Relaxed structures from a DFT study of a free-standing (100) film of 6 cation layers cut from monoclinic (P21/c) ZrO2; with 2 × (O added as a peroxide) on each face per 28 Å² cell

They can include metastable forms, forms that only their symmetry keeps from distorting, and reference structures, such as a clean host or a free molecule. Many lattices were held, and may come from another functional. Learned potentials proposed many of the starting structures, and made any amorphous part.

A film (28 O and 12 Zr atoms), relaxed in r2SCAN+rVV10:
40
Lattice="5.2336 0 0 0 5.2913 0 0 0 29.5" pbc="T T F"
O 4.504 3.8 6.998
O 3.45 4.715 7.036
O 0.811 1.122 7.434
O 1.886 2.154 7.424
Zr 2.529 0.384 8.476
Zr 0.172 2.89 8.509
O 3.953 1.609 9.379
O 4.029 4.236 9.527
O 1.357 4.313 9.625
O 1.368 1.661 10.057
Zr 5.073 0.336 10.802
Zr 2.835 3.006 10.815
O 4.376 2.105 11.836
O 3.429 4.803 11.86
O 0.812 0.27 12.585
O 1.75 2.965 12.571
Zr 0.201 2.095 13.61
Zr 2.404 4.743 13.618
O 3.881 0.738 14.508
O 3.963 3.388 14.478
O 1.344 0.868 14.993
O 1.261 3.509 15.022
Zr 2.82 2.153 15.881
Zr 5.024 4.801 15.891
O 4.416 1.34 16.914
O 3.473 3.936 16.928
O 1.8 2.095 17.642
O 0.849 4.793 17.665
Zr 0.154 1.274 18.698
Zr 2.392 3.895 18.685
O 3.859 5.242 19.443
O 3.871 2.592 19.875
O 1.198 2.666 19.973
O 1.277 0.004 20.121
Zr 2.7 1.232 21.023
Zr 5.056 4.017 20.992
O 4.423 0.5 22.061
O 3.348 4.759 22.081
O 1.792 2.205 22.464
O 0.737 3.119 22.502
